Relaxed structures: R-3 Mo3Te4(01-12) on Fm-3m Cu(110)

1 cell of Mo3Te4(01-12) on 8 of Cu(110), with [01-1-1] along [001]; the film is strained by +0.4% and −1.8% in the plane and +1.3% along its normal. The learned potential PET-MAD placed the film on the substrate, for up to three pairs of terminations. DFT then relaxed up to 6 Å on each side of the interface, with the rest of the substrate held and the rest of the film rigid, and the same atoms of each slab alone.

The interface (80 Cu, 18 Mo and 24 Te atoms), relaxed in r2SCAN+rVV10:
122
Lattice="0 7.1388 0 -10.0957 0 0 0 0 40.96" pbc="T T F"
Cu -8.83 1.783 6.597
Cu -6.306 1.783 6.597
Cu -3.782 1.783 6.597
Cu -1.258 1.783 6.597
Cu -8.83 5.352 6.597
Cu -6.306 5.352 6.597
Cu -3.782 5.352 6.597
Cu -1.258 5.352 6.597
Cu -10.092 3.568 7.732
Cu -7.568 3.568 7.732
Cu -5.044 3.568 7.732
Cu -2.52 3.568 7.732
Cu -10.092 7.137 7.732
Cu -7.568 7.137 7.732
Cu -5.044 7.137 7.732
Cu -2.52 7.137 7.732
Cu -8.829 1.785 9.03
Cu -6.305 1.785 9.03
Cu -3.781 1.785 9.03
Cu -1.257 1.785 9.03
Cu -8.829 5.354 9.03
Cu -6.305 5.354 9.03
Cu -3.781 5.354 9.03
Cu -1.257 5.354 9.03
Cu -10.094 0 10.265
Cu -7.57 0 10.265
Cu -5.046 0 10.265
Cu -2.523 0 10.265
Cu -10.094 3.569 10.265
Cu -7.57 3.569 10.265
Cu -5.046 3.569 10.265
Cu -2.523 3.569 10.265
Cu -8.834 1.785 11.503
Cu -6.31 1.785 11.503
Cu -3.786 1.785 11.503
Cu -1.262 1.785 11.503
Cu -8.834 5.354 11.503
Cu -6.31 5.354 11.503
Cu -3.786 5.354 11.503
Cu -1.262 5.354 11.503
Cu -2.52 3.576 12.742
Cu -7.571 0.007 12.794
Cu -5.062 0.002 12.766
Cu -10.093 3.583 12.764
Cu -7.581 3.561 12.785
Cu -5.054 3.564 12.78
Cu -10.09 7.131 12.77
Cu -2.53 7.134 12.755
Cu -3.795 1.78 14.025
Cu -1.264 1.784 13.985
Cu -3.804 5.355 14.026
Cu -1.266 5.375 14.029
Cu -8.848 1.78 14.055
Cu -6.315 1.786 14.067
Cu -6.321 5.331 14.053
Cu -8.818 5.371 14.056
Cu -2.526 3.583 15.221
Cu -2.535 0.007 15.285
Cu -5.065 3.549 15.349
Cu -10.086 3.625 15.27
Cu -7.583 3.568 15.326
Cu -10.09 7.129 15.308
Cu -5.082 7.11 15.281
Cu -7.559 7.121 15.361
Cu -1.185 1.827 16.395
Cu -3.878 1.746 16.506
Cu -3.821 5.318 16.495
Cu -8.789 1.774 16.576
Cu -6.335 1.767 16.612
Cu -6.309 5.297 16.6
Cu -8.824 5.394 16.627
Cu -1.271 5.399 16.57
Cu -2.573 3.379 17.646
Cu -10.041 3.626 17.71
Cu -10.034 0.039 17.812
Cu -2.38 0.343 17.802
Cu -7.572 3.579 17.792
Cu -5.087 7.118 17.783
Cu -7.541 7.104 17.907
Cu -5.101 3.332 18.027
Te -3.176 5.461 18.987
Te -1.187 2.208 19.439
Mo -3.968 1.054 19.899
Te -6.491 6.957 20.36
Mo -1.765 7.038 20.768
Te -5.255 3.316 20.864
Mo -4.095 5.913 21.424
Mo -2.701 2.284 21.823
Te -1.556 4.846 22.307
Mo -4.989 1.043 22.435
Te -0.177 1.282 22.49
Mo -2.616 0.053 23.295
Te -8.531 5.299 23.825
Te -4.904 5.805 23.985
Te -7.119 1.912 24.196
Te -3.529 2.362 24.404
Mo -9.405 0.466 25
Mo -7.005 6.664 25.64
Te -0.286 2.816 26.049
Te -1.648 6.401 25.954
Mo -9.205 5.4 26.476
Mo -7.876 1.846 26.84
Te -6.696 4.432 27.264
Te -5.336 0.851 27.363
Mo -10.069 0.58 27.679
Mo -7.669 6.781 28.317
Te -3.508 4.929 28.728
Te -2.18 1.597 29.133
Te -9.883 5.297 29.099
Te -8.558 1.945 29.498
Mo -4.393 0.093 29.94
Mo -1.979 6.313 30.53
Te -6.736 6.029 30.926
Te -5.367 2.462 31.047
Mo -4.119 5.017 31.41
Mo -2.812 1.432 31.785
Te -1.595 4.02 32.183
Te -0.334 0.348 32.369
Mo -4.983 0.22 32.591
Mo -2.693 6.345 33.207
Te -4.944 5.032 34.052
Te -3.481 1.508 34.467

The strained slab of R-3 Mo3Te4(01-12) alone (18 Mo and 24 Te atoms), relaxed in r2SCAN+rVV10:
42
Lattice="0 7.1388 0 -10.0957 0 0 0 0 28.8" pbc="T T F"
Te -3.367 5.695 6.617
Te -2.182 2.174 6.915
Mo -4.346 0.819 7.849
Mo -1.945 7.038 8.462
Te -6.616 6.72 8.625
Te -5.338 3.157 8.851
Mo -4.096 5.727 9.291
Mo -2.835 2.183 9.62
Te -1.518 4.771 9.898
Te -0.241 1.215 10.111
Mo -5.01 0.833 10.478
Mo -2.554 7.08 11.092
Te -8.513 5.29 11.57
Te -4.771 5.617 11.917
Te -7.152 1.897 11.958
Te -3.455 2.265 12.253
Mo -9.403 0.448 12.745
Mo -7.003 6.645 13.386
Te -1.646 6.382 13.7
Te -0.284 2.797 13.795
Mo -9.203 5.382 14.221
Mo -7.874 1.827 14.586
Te -6.694 4.413 15.009
Te -5.334 0.833 15.109
Mo -10.067 0.562 15.424
Mo -7.667 6.763 16.062
Te -3.506 4.911 16.473
Te -9.881 5.279 16.844
Te -2.178 1.579 16.878
Te -8.556 1.927 17.243
Mo -4.391 0.075 17.686
Mo -1.977 6.295 18.276
Te -6.734 6.011 18.671
Te -5.366 2.444 18.792
Mo -4.117 4.999 19.155
Mo -2.81 1.413 19.53
Te -1.593 4.001 19.928
Te -0.332 0.33 20.114
Mo -4.981 0.201 20.337
Mo -2.691 6.327 20.952
Te -4.942 5.014 21.797
Te -3.479 1.489 22.213
